Relaxed structures from a DFT study of a Ga dangling bond (backed by three N) near the interface of SiO2 on the polar faces of Al0.25Ga0.75N

They can include metastable forms and reference structures, such as a clean host or a free molecule. Learned potentials proposed many of the starting structures, and made any amorphous part.

A reaction's end (Al20Ga59H7N75O73Si33, net moment 1 μB), relaxed in r2SCAN:
267
Lattice="11.4786 0 0 -0.4415 11.4701 0 0.8757 -0.6175 24.9292" pbc="T T T"
N 2.296 8.834 0.447
N 8.492 7.172 0.49
N 4.622 11.059 0.584
N 9.402 4.151 0.685
N 6.239 4.889 0.747
N 3.292 5.712 0.725
N 0.158 6.441 0.708
N 5.419 7.928 0.689
N 1.033 3.389 0.849
N 10.754 9.561 0.844
N 7.785 10.32 0.839
N 1.878 0.41 0.863
N 10.373 1.127 0.929
N 7.225 1.899 0.867
N 4.133 2.692 0.952
Ga 10.291 7.709 1.234
Ga 4.092 9.296 1.217
Ga 6.792 0.079 1.349
Ga 3.744 0.843 1.31
Ga 11.153 4.694 1.342
Ga 8.03 5.401 1.255
Ga 1.918 7.028 1.271
Ga 7.218 8.511 1.308
Al 1.051 10.062 1.285
Ga 9.013 2.387 1.408
Ga 2.785 3.969 1.43
Al 5.018 6.169 1.379
Al 9.485 10.85 1.438
Al 0.593 1.651 1.459
Ga 5.91 3.165 1.502
N 8.038 5.449 3.244
N 10.277 7.721 3.214
N 4.109 9.226 3.221
N 1.104 9.983 3.201
N 6.778 0.087 3.301
N 3.729 0.853 3.284
N 0.629 1.644 3.322
N 11.173 4.689 3.287
N 5.009 6.218 3.28
N 1.975 7.013 3.258
N 7.162 8.484 3.258
N 9.447 10.794 3.311
N 8.978 2.404 3.352
N 5.912 3.205 3.414
N 2.81 3.996 3.363
Ga 1.952 0.328 3.88
Ga 10.328 1.123 3.934
Ga 4.124 2.653 3.947
Ga 9.395 4.21 3.928
Al 6.323 4.976 3.922
Al 3.265 5.748 3.91
Ga 0.166 6.481 3.877
Ga 8.518 7.222 3.895
Al 5.427 7.988 3.867
Al 2.385 8.761 3.885
Ga 10.785 9.501 3.866
Ga 7.664 10.273 3.919
Ga 4.576 11.02 3.918
Ga 7.213 1.872 3.969
Ga 1.034 3.435 3.95
N 1.943 0.342 5.825
N 6.332 4.976 5.818
N 3.238 5.758 5.814
N 8.53 7.249 5.85
N 5.42 8.029 5.781
N 2.41 8.741 5.812
N 10.781 9.514 5.815
N 10.326 1.114 5.869
N 7.198 1.839 5.905
N 4.119 2.651 5.888
N 1.001 3.446 5.882
N 9.45 4.216 5.875
N 0.192 6.453 5.853
N 7.629 10.311 5.877
N 4.605 11.009 5.886
Al 1.933 6.985 6.425
Al 6.771 0.088 6.487
Ga 3.705 0.841 6.481
Ga 0.624 1.625 6.478
Ga 8.988 2.4 6.459
Ga 5.905 3.188 6.488
Ga 2.787 3.962 6.46
Al 11.191 4.699 6.46
Ga 8.088 5.466 6.519
Ga 5.016 6.249 6.505
Ga 10.311 7.745 6.464
Ga 7.182 8.508 6.5
Al 4.147 9.257 6.456
Ga 1.063 10.033 6.46
Ga 9.438 10.782 6.453
N 11.197 4.67 8.347
N 1.938 6.962 8.327
N 6.769 0.108 8.384
N 3.68 0.887 8.436
N 0.662 1.581 8.424
N 8.988 2.388 8.378
N 5.876 3.23 8.441
N 2.82 3.922 8.398
N 10.288 7.774 8.413
N 4.186 9.233 8.372
N 1.077 10.096 8.426
N 9.448 10.77 8.392
N 8.048 5.448 8.472
N 5.069 6.248 8.502
N 7.142 8.484 8.466
Al 4.127 2.677 8.941
Ga 2.389 8.759 8.926
Ga 10.32 1.106 8.978
Ga 7.218 1.911 9.024
Ga 9.429 4.168 9.023
Ga 3.283 5.687 9.042
Ga 0.13 6.467 8.951
Ga 7.667 10.284 9.008
Ga 4.568 11.046 9.034
Al 1.968 0.37 9.056
Ga 1.046 3.394 9.051
Al 6.332 4.953 9.13
Ga 8.525 7.246 9.109
Ga 10.79 9.54 9.081
Al 5.431 8.009 9.156
N 4.108 2.723 10.778
N 10.312 1.122 10.883
N 9.447 4.107 10.935
N 0.166 6.492 10.877
N 2.37 8.687 10.863
N 7.701 10.294 10.929
N 2 0.391 11.004
N 7.271 1.917 10.974
N 1.003 3.308 11.009
N 3.219 5.726 11.037
N 4.541 11.024 11.024
N 6.334 4.933 11.087
N 8.546 7.252 11.052
N 10.839 9.581 11.083
Al 1.887 6.955 11.208
N 5.355 8.079 11.152
Ga 6.801 0.119 11.527
Ga 3.812 1.005 11.525
Ga 11.21 4.676 11.531
Ga 9.444 10.834 11.533
Al 0.562 1.535 11.574
Al 9.033 2.372 11.559
Ga 5.838 3.086 11.571
Ga 1.191 10.056 11.594
Ga 2.773 3.881 11.709
Ga 8.173 5.413 11.658
Ga 10.341 7.745 11.749
Ga 7.226 8.545 11.7
Al 3.953 9.336 11.656
Ga 4.995 6.209 11.799
O 5.088 1.964 13.018
O 2.644 9.786 13.103
O 11.71 0.935 13.186
O 6.948 -0.041 13.301
O 9.316 2.134 13.253
O 11.403 5.134 13.273
H 10.546 7.86 13.263
O 8.704 5.274 13.375
O 7.506 8.928 13.474
O 5.034 5.969 13.621
O 9.082 11.038 13.77
Si 10.293 1.078 13.968
Si 7.493 10.425 14.057
Si 10.09 5.243 14.189
O 3.354 7.712 14.477
Si 5.201 2.294 14.621
O 6.407 3.403 14.747
Si 3.009 9.274 14.653
Si 4.155 6.358 14.915
O 4.377 10.074 14.892
H 1.872 0.599 15.02
O 3.728 2.816 15.045
O 10.135 4.005 15.223
O 2.949 5.287 15.18
O 10.11 6.555 15.178
H 2.419 0.573 15.522
O 10.637 1.467 15.499
O 5.545 1.043 15.578
O 6.899 10.51 15.575
O 1.142 3.277 15.662
Si 2.674 3.802 15.77
O 1.915 9.415 15.83
O 7.756 5.593 15.879
Si 5.347 10.94 15.853
Si 11.062 2.968 16.008
Si 7.129 4.075 16.046
O 5.022 6.589 16.307
Si 8.951 6.67 16.281
O 8.639 8.268 16.507
O 10.945 9.626 16.642
O 8.131 3.008 16.734
O 5.917 4.279 17.11
Si 0.984 9.338 17.168
O 2.993 3.821 17.333
Si 9.49 9.383 17.34
O 4.856 10.557 17.337
O 10.62 3.07 17.577
Si 5.58 5.774 17.636
O 8.652 10.75 17.611
O 9.463 6.179 17.74
O 1.061 7.889 17.93
Si 9.062 2.968 18.072
O 1.47 10.492 18.224
O 6.911 6.286 18.466
Si 3.139 4.602 18.72
O 4.384 5.645 18.706
O 9.875 8.891 18.84
Si 8.489 0.028 18.942
O 8.87 1.587 18.868
Si 8.417 5.783 18.915
Si 4.939 10.981 18.896
O 1.825 5.506 18.987
O 6.916 -0.118 19.134
O 4.512 0.867 19.116
O 8.563 4.168 19.059
Si 1.377 7.029 19.294
Si 1.706 -0.398 19.742
O 3.417 3.406 19.756
O 4.46 9.695 19.782
O 2.115 1.156 19.935
O 2.601 7.787 20.029
Si 3.598 1.834 20.059
Si 9.964 9.826 20.174
O 11.208 10.847 20.154
O 8.888 6.497 20.282
O 11.569 6.851 20.282
O 8.675 10.78 20.255
Si 3.277 9.084 20.717
O 2.162 10.253 20.806
Si 10.177 7.111 21.056
O 10.054 8.707 21.317
O 4.336 1.889 21.492
O 5.786 -0.264 22.074
O 3.651 8.648 22.243
Si 5.248 1.154 22.584
O 10.094 6.445 22.562
O 5.346 4.171 23.239
O 1.553 7.311 23.242
O 6.152 8.632 23.159
O 11.481 4.274 23.284
O 2.753 4.699 23.344
O 6.451 1.927 23.359
O 10.203 1.91 23.38
O 8.78 4.094 23.382
O 7.398 6.248 23.399
O 1.552 0.876 23.493
O 4.683 6.599 23.541
Ga 6.019 10.372 23.52
O 8.207 -0.567 23.561
O 8.739 8.325 23.565
Si 2.7 8.376 23.55
O 10.342 10.345 23.61
O 4.134 0.651 23.73
Ga 7.019 3.707 23.727
Ga 1.19 5.57 23.682
Si 8.955 6.738 23.68
O 2.01 9.861 23.664
Si 10.21 3.455 23.796
Si 6.15 7.232 23.84
Ga 11.286 0.587 23.878
Si 4.204 5.068 23.852
Si 2.721 -0.058 24.031
Si 8.869 9.853 23.995
H 8.064 1.254 24.77
H 1.938 2.762 24.753
H 11.575 9.035 24.752
H 5.098 2.117 24.867

A reaction's end (Al20Ga59H7N75O73Si33, net moment 1 μB), relaxed in r2SCAN:
267
Lattice="11.4786 0 0 -0.4415 11.4701 0 0.8757 -0.6175 24.9292" pbc="T T T"
N 2.289 8.828 0.439
N 8.485 7.166 0.488
N 4.614 11.05 0.578
N 9.393 4.145 0.678
N 6.232 4.882 0.741
N 3.286 5.706 0.714
N 0.15 6.436 0.696
N 5.413 7.919 0.679
N 1.024 3.383 0.841
N 10.745 9.552 0.837
N 7.774 10.312 0.835
N 1.869 0.404 0.858
N 10.364 1.122 0.924
N 7.215 1.892 0.861
N 4.123 2.686 0.946
Ga 8.021 5.395 1.25
Ga 10.283 7.701 1.227
Ga 4.085 9.287 1.209
Ga 6.782 0.073 1.343
Ga 3.734 0.837 1.301
Ga 11.145 4.688 1.332
Ga 1.911 7.021 1.26
Ga 7.209 8.504 1.302
Al 1.042 10.055 1.274
Ga 9.002 2.381 1.4
Ga 2.776 3.964 1.42
Al 5.01 6.162 1.371
Al 9.475 10.844 1.429
Al 0.584 1.645 1.452
Ga 5.901 3.158 1.494
N 8.024 5.439 3.238
N 1.963 7.002 3.249
N 10.264 7.71 3.206
N 4.097 9.215 3.213
N 1.092 9.973 3.192
N 6.764 0.078 3.294
N 3.716 0.844 3.276
N 0.616 1.635 3.315
N 8.963 2.395 3.344
N 11.16 4.68 3.278
N 4.997 6.208 3.273
N 7.149 8.474 3.251
N 9.434 10.784 3.302
N 5.9 3.196 3.406
N 2.798 3.987 3.353
Ga 1.94 0.318 3.869
Ga 10.313 1.113 3.921
Ga 4.112 2.644 3.937
Ga 1.022 3.427 3.941
Ga 9.382 4.2 3.919
Al 6.309 4.965 3.917
Al 3.253 5.737 3.903
Ga 0.154 6.471 3.868
Ga 8.504 7.212 3.887
Al 5.413 7.978 3.86
Al 2.373 8.749 3.873
Ga 10.771 9.491 3.854
Ga 7.65 10.264 3.91
Ga 4.563 11.01 3.909
Ga 7.198 1.863 3.963
N 1.926 0.328 5.816
N 6.314 4.962 5.814
N 3.223 5.743 5.807
N 0.175 6.439 5.843
N 8.511 7.235 5.841
N 5.403 8.016 5.774
N 2.395 8.725 5.802
N 10.761 9.5 5.802
N 10.305 1.101 5.856
N 7.178 1.828 5.9
N 4.104 2.639 5.877
N 0.986 3.435 5.873
N 9.432 4.204 5.866
N 7.609 10.299 5.868
N 4.587 10.996 5.875
Ga 8.969 2.388 6.45
Al 11.172 4.685 6.449
Al 1.917 6.969 6.415
Al 4.13 9.245 6.447
Ga 1.044 10.015 6.439
Ga 9.418 10.769 6.439
Al 6.751 0.076 6.479
Ga 3.691 0.83 6.468
Ga 0.602 1.613 6.458
Ga 5.884 3.176 6.489
Ga 2.773 3.945 6.456
Ga 8.069 5.452 6.512
Ga 5 6.236 6.5
Ga 10.292 7.73 6.45
Ga 7.164 8.495 6.491
N 11.173 4.653 8.334
N 1.92 6.943 8.318
N 6.743 0.095 8.376
N 3.659 0.873 8.421
N 0.633 1.567 8.402
N 8.966 2.375 8.369
N 5.85 3.214 8.446
N 2.804 3.9 8.395
N 10.264 7.754 8.398
N 4.165 9.222 8.364
N 1.051 10.072 8.406
N 9.422 10.755 8.377
N 8.026 5.43 8.465
N 5.05 6.235 8.497
N 7.121 8.468 8.457
Ga 0.107 6.449 8.936
Ga 2.369 8.742 8.909
Al 1.942 0.351 9.003
Ga 10.294 1.089 8.965
Ga 7.198 1.895 9.019
Al 4.105 2.652 8.959
Ga 1.022 3.378 9.032
Ga 9.406 4.154 9.02
Ga 3.266 5.668 9.033
Ga 7.641 10.27 8.998
Ga 4.542 11.036 9.035
Al 6.312 4.94 9.133
Ga 8.502 7.226 9.101
Al 5.41 7.998 9.149
Ga 10.758 9.521 9.06
N 4.077 2.683 10.8
N 2.345 8.664 10.847
N 1.916 0.338 10.939
N 10.278 1.103 10.871
N 9.425 4.091 10.935
N 0.14 6.471 10.859
N 7.67 10.28 10.915
N 7.251 1.901 10.964
N 0.985 3.288 10.979
N 3.196 5.701 11.024
N 8.521 7.23 11.043
N 4.501 11.018 11.024
N 6.313 4.926 11.093
N 5.329 8.069 11.142
N 10.795 9.553 11.061
Al 1.863 6.929 11.187
Ga 6.768 0.107 11.521
Al 0.525 1.522 11.541
Ga 11.193 4.655 11.522
Ga 1.142 10.01 11.542
Ga 9.41 10.816 11.528
Ga 3.752 0.972 11.573
Al 9.008 2.355 11.557
Ga 5.822 3.079 11.572
Ga 2.745 3.863 11.66
Ga 8.158 5.397 11.674
Ga 10.312 7.719 11.738
Ga 7.204 8.529 11.685
Al 3.925 9.322 11.661
Ga 4.97 6.205 11.801
H 2.967 0.986 13.092
O 5.219 2.064 13.077
O 2.683 9.694 13.111
O 11.717 0.941 13.166
H 2.778 3.767 13.183
H 10.536 7.843 13.248
O 6.943 -0.083 13.289
O 9.316 2.128 13.25
O 11.415 5.138 13.255
O 8.725 5.279 13.387
O 7.535 8.902 13.452
O 5.006 6.048 13.629
O 9.09 11.032 13.739
Si 10.304 1.076 13.958
Si 7.506 10.397 14.038
Si 10.117 5.246 14.195
Si 5.293 2.334 14.684
O 3.356 7.733 14.696
Si 3.03 9.303 14.7
O 6.448 3.484 14.824
O 4.373 10.151 14.916
Si 4.189 6.366 14.983
O 3.799 2.746 15.162
O 10.198 4.005 15.226
O 3.027 5.252 15.25
O 10.149 6.556 15.188
O 10.659 1.46 15.487
O 5.704 1.073 15.599
O 6.933 10.465 15.562
O 1.204 3.23 15.677
Si 2.732 3.765 15.826
O 1.894 9.564 15.823
O 7.818 5.605 15.938
Si 5.404 10.96 15.866
Si 11.114 2.952 16.007
Si 7.193 4.095 16.126
O 5.109 6.558 16.346
Si 9.01 6.688 16.311
O 8.678 8.283 16.526
O 10.938 9.696 16.665
O 8.203 3.01 16.769
O 6.003 4.269 17.22
Si 0.985 9.418 17.173
O 3.014 3.807 17.396
Si 9.492 9.417 17.367
O 4.927 10.596 17.36
O 10.69 3.058 17.581
O 8.618 10.76 17.649
Si 5.639 5.773 17.699
O 9.529 6.216 17.774
O 1.081 7.956 17.916
Si 9.139 2.974 18.102
O 1.464 10.555 18.248
O 6.968 6.302 18.52
O 4.421 5.661 18.745
Si 3.16 4.636 18.754
Si 5.398 -0.424 18.913
O 8.948 1.601 18.913
Si 8.482 5.801 18.943
O 9.897 8.927 18.864
Si 8.498 0.06 18.987
O 1.855 5.567 18.966
O 4.497 0.918 19.108
O 8.652 4.187 19.078
O 6.92 -0.013 19.19
Si 1.403 7.088 19.277
Si 1.705 -0.348 19.77
O 3.411 3.46 19.822
O 4.476 9.758 19.795
O 2.111 1.205 19.965
O 2.628 7.846 20.008
Si 3.597 1.878 20.077
Si 9.978 9.853 20.203
O 11.209 10.89 20.189
O 8.938 6.515 20.314
O 11.609 6.898 20.284
O 8.672 10.784 20.291
Si 3.293 9.135 20.721
O 2.172 10.299 20.823
Si 10.225 7.138 21.078
O 10.09 8.731 21.342
O 4.351 1.9 21.502
O 5.788 -0.263 22.078
O 3.655 8.672 22.244
Si 5.25 1.152 22.591
O 10.133 6.462 22.583
O 6.155 8.625 23.15
O 5.347 4.169 23.23
O 1.562 7.302 23.224
O 11.483 4.259 23.278
O 2.75 4.693 23.335
O 6.45 1.924 23.371
O 10.191 1.904 23.374
O 8.78 4.098 23.371
O 7.403 6.244 23.389
O 1.544 0.872 23.487
O 4.682 6.596 23.528
Si 2.699 8.376 23.542
Ga 6.015 10.363 23.518
O 8.201 -0.571 23.559
O 8.735 8.32 23.558
O 10.336 10.341 23.615
O 4.127 0.643 23.727
Ga 7.019 3.708 23.722
Ga 1.186 5.565 23.67
Si 8.96 6.735 23.676
O 1.994 9.854 23.665
Si 10.206 3.449 23.789
Si 4.201 5.064 23.84
Si 6.151 7.224 23.829
Ga 11.278 0.585 23.873
Si 2.712 -0.064 24.025
Si 8.862 9.848 23.992
H 1.929 2.754 24.745
H 11.565 9.028 24.745
H 8.052 1.247 24.764
H 5.092 2.113 24.862

A reaction's end (Al20Ga59H7N75O73Si33, net moment 1 μB), relaxed in r2SCAN:
267
Lattice="11.4786 0 0 -0.4415 11.4701 0 0.8757 -0.6175 24.9292" pbc="T T T"
N 2.293 8.832 0.443
N 8.49 7.169 0.491
N 4.617 11.056 0.582
N 9.398 4.148 0.684
N 6.237 4.886 0.745
N 3.289 5.71 0.72
N 0.154 6.439 0.703
N 5.418 7.925 0.684
N 1.029 3.386 0.846
N 10.75 9.558 0.841
N 7.779 10.317 0.839
N 1.875 0.409 0.861
N 10.369 1.125 0.928
N 7.22 1.896 0.866
N 4.129 2.689 0.952
Ga 10.288 7.707 1.232
Ga 4.089 9.292 1.213
Ga 6.786 0.077 1.348
Ga 3.739 0.841 1.31
Ga 11.149 4.692 1.338
Ga 8.027 5.399 1.255
Ga 1.915 7.025 1.266
Ga 7.214 8.508 1.307
Al 1.048 10.06 1.28
Ga 9.008 2.384 1.407
Ga 2.781 3.967 1.426
Al 5.015 6.167 1.376
Al 9.48 10.848 1.436
Al 0.589 1.649 1.457
Ga 5.905 3.163 1.5
N 8.031 5.444 3.243
N 10.271 7.717 3.211
N 4.103 9.221 3.217
N 1.097 9.979 3.197
N 6.77 0.083 3.299
N 3.722 0.849 3.284
N 0.623 1.639 3.321
N 8.97 2.4 3.35
N 11.166 4.684 3.283
N 5.003 6.214 3.276
N 1.969 7.008 3.253
N 7.155 8.479 3.256
N 9.441 10.79 3.308
N 5.905 3.201 3.412
N 2.804 3.992 3.359
Ga 1.945 0.323 3.878
Ga 10.321 1.119 3.93
Ga 4.117 2.649 3.946
Ga 1.028 3.431 3.948
Ga 9.389 4.205 3.925
Al 6.315 4.972 3.921
Al 3.259 5.743 3.906
Ga 0.159 6.476 3.872
Ga 8.511 7.218 3.892
Al 5.419 7.983 3.865
Al 2.378 8.756 3.878
Ga 10.779 9.497 3.862
Ga 7.657 10.269 3.915
Ga 4.569 11.015 3.917
Ga 7.206 1.868 3.967
N 1.934 0.334 5.825
N 6.321 4.97 5.817
N 3.23 5.751 5.807
N 0.182 6.445 5.845
N 8.52 7.242 5.846
N 5.409 8.022 5.778
N 2.401 8.734 5.803
N 10.772 9.507 5.811
N 10.317 1.108 5.864
N 7.188 1.833 5.903
N 4.11 2.645 5.887
N 0.992 3.441 5.879
N 9.44 4.21 5.873
N 7.619 10.305 5.872
N 4.595 11.002 5.884
Al 1.924 6.978 6.415
Ga 9.428 10.776 6.446
Al 6.761 0.082 6.483
Ga 3.696 0.836 6.478
Ga 0.614 1.619 6.473
Ga 8.978 2.393 6.456
Ga 5.895 3.183 6.487
Ga 2.778 3.958 6.461
Al 11.181 4.693 6.457
Ga 8.076 5.459 6.516
Ga 5.004 6.242 6.506
Ga 10.301 7.736 6.457
Ga 7.171 8.501 6.494
Al 4.134 9.249 6.453
Ga 1.055 10.023 6.456
N 11.184 4.662 8.343
N 1.926 6.952 8.307
N 6.755 0.101 8.38
N 3.669 0.88 8.435
N 0.649 1.573 8.419
N 8.977 2.38 8.376
N 5.864 3.222 8.443
N 2.81 3.917 8.399
N 10.275 7.762 8.404
N 4.169 9.223 8.369
N 1.066 10.082 8.423
N 9.434 10.764 8.384
N 8.033 5.438 8.47
N 5.053 6.24 8.502
N 7.129 8.476 8.46
Al 4.115 2.672 8.94
Ga 0.129 6.461 8.948
Ga 2.373 8.733 8.933
Al 1.953 0.358 9.039
Ga 10.309 1.098 8.974
Ga 7.207 1.903 9.022
Ga 1.036 3.387 9.044
Ga 9.416 4.161 9.019
Ga 7.654 10.276 9.001
Ga 4.556 11.033 9.027
Al 6.316 4.947 9.132
Ga 3.258 5.69 9.053
Ga 8.511 7.235 9.099
Ga 10.772 9.529 9.063
Al 5.417 8.002 9.151
N 4.099 2.708 10.782
N 10.303 1.111 10.88
N 9.429 4.097 10.935
N 0.148 6.478 10.86
N 2.349 8.665 10.865
N 7.687 10.285 10.921
N 1.983 0.374 10.99
N 7.262 1.907 10.97
N 0.992 3.3 11.005
N 3.199 5.723 11.033
N 8.524 7.239 11.043
N 4.527 11.011 11.022
N 6.316 4.926 11.096
N 5.341 8.075 11.143
N 10.815 9.568 11.065
Al 1.855 6.94 11.329
Ga 6.788 0.11 11.523
Ga 3.791 0.985 11.489
Ga 11.191 4.668 11.508
Ga 1.165 10.035 11.541
Ga 9.428 10.825 11.529
Al 0.552 1.527 11.566
Al 9.023 2.359 11.558
Ga 5.831 3.076 11.579
Ga 2.767 3.876 11.701
Ga 8.156 5.404 11.659
Ga 10.319 7.73 11.721
Ga 7.21 8.537 11.69
Al 3.935 9.322 11.663
Ga 4.974 6.211 11.793
O 5.124 1.994 13.039
O 2.707 9.701 13.124
O 11.723 0.939 13.183
H 1.224 6.519 13.201
H 1.805 7.04 13.247
H 10.522 7.846 13.237
O 6.952 -0.053 13.294
O 9.323 2.131 13.253
O 11.392 5.154 13.262
O 8.698 5.263 13.379
O 7.518 8.918 13.461
O 5.009 6.085 13.628
O 9.094 11.033 13.746
Si 10.307 1.074 13.961
Si 7.506 10.416 14.042
Si 10.078 5.241 14.195
Si 5.232 2.305 14.641
O 3.353 7.747 14.745
Si 3.035 9.319 14.714
O 6.395 3.457 14.788
O 4.388 10.147 14.926
Si 4.182 6.369 14.98
O 3.732 2.75 15.077
O 10.168 3.998 15.216
O 2.996 5.253 15.171
O 10.113 6.552 15.182
O 10.648 1.458 15.494
O 5.643 1.079 15.602
O 6.935 10.501 15.567
O 1.171 3.257 15.673
Si 2.705 3.777 15.784
O 1.882 9.581 15.821
O 7.785 5.579 15.92
Si 5.4 10.971 15.875
Si 11.087 2.954 16.005
Si 7.154 4.065 16.095
Si 8.971 6.668 16.307
O 5.08 6.526 16.355
O 8.645 8.263 16.531
O 8.172 2.986 16.742
O 10.916 9.673 16.659
O 5.979 4.241 17.204
Si 0.968 9.415 17.168
O 3.037 3.834 17.343
Si 9.472 9.395 17.367
O 4.929 10.591 17.365
O 10.657 3.062 17.575
Si 5.623 5.74 17.702
O 8.598 10.736 17.652
O 9.502 6.186 17.76
O 1.075 7.952 17.91
Si 9.104 2.956 18.083
O 1.439 10.553 18.244
O 6.951 6.278 18.514
Si 3.145 4.621 18.731
O 4.417 5.631 18.762
Si 5.386 -0.438 18.921
O 8.928 1.582 18.893
O 1.838 5.554 18.931
Si 8.463 5.775 18.938
O 9.88 8.906 18.862
Si 8.481 0.042 18.987
O 4.475 0.896 19.108
O 8.612 4.161 19.065
O 6.904 -0.021 19.205
Si 1.394 7.074 19.265
Si 1.687 -0.371 19.774
O 3.365 3.429 19.783
O 4.463 9.739 19.794
O 2.097 1.177 19.99
O 2.627 7.813 19.999
Si 3.579 1.859 20.078
Si 9.961 9.833 20.201
O 11.19 10.872 20.188
O 8.933 6.485 20.305
O 11.601 6.883 20.275
O 8.657 10.767 20.291
Si 3.282 9.107 20.716
O 2.148 10.257 20.815
Si 10.216 7.118 21.071
O 10.074 8.71 21.336
O 4.356 1.91 21.49
O 5.779 -0.26 22.081
O 3.65 8.653 22.238
Si 5.25 1.162 22.588
O 10.125 6.453 22.579
O 5.347 4.17 23.237
O 1.554 7.31 23.236
O 6.153 8.631 23.155
O 11.486 4.263 23.283
O 2.753 4.701 23.338
O 6.455 1.928 23.364
O 10.194 1.907 23.379
O 8.783 4.1 23.378
O 7.404 6.248 23.393
O 1.545 0.874 23.49
O 4.686 6.598 23.535
Si 2.7 8.376 23.546
Ga 6.015 10.37 23.521
O 8.202 -0.57 23.561
O 8.739 8.322 23.564
O 10.337 10.344 23.612
O 4.124 0.665 23.726
Ga 7.022 3.71 23.727
Ga 1.188 5.569 23.678
Si 8.962 6.736 23.679
O 2.011 9.862 23.663
Si 10.209 3.452 23.795
Si 4.204 5.068 23.847
Si 6.154 7.23 23.835
Ga 11.28 0.586 23.878
Si 2.717 -0.055 24.029
Si 8.864 9.85 23.995
H 1.933 2.758 24.75
H 11.57 9.033 24.749
H 8.059 1.252 24.769
H 5.095 2.114 24.867
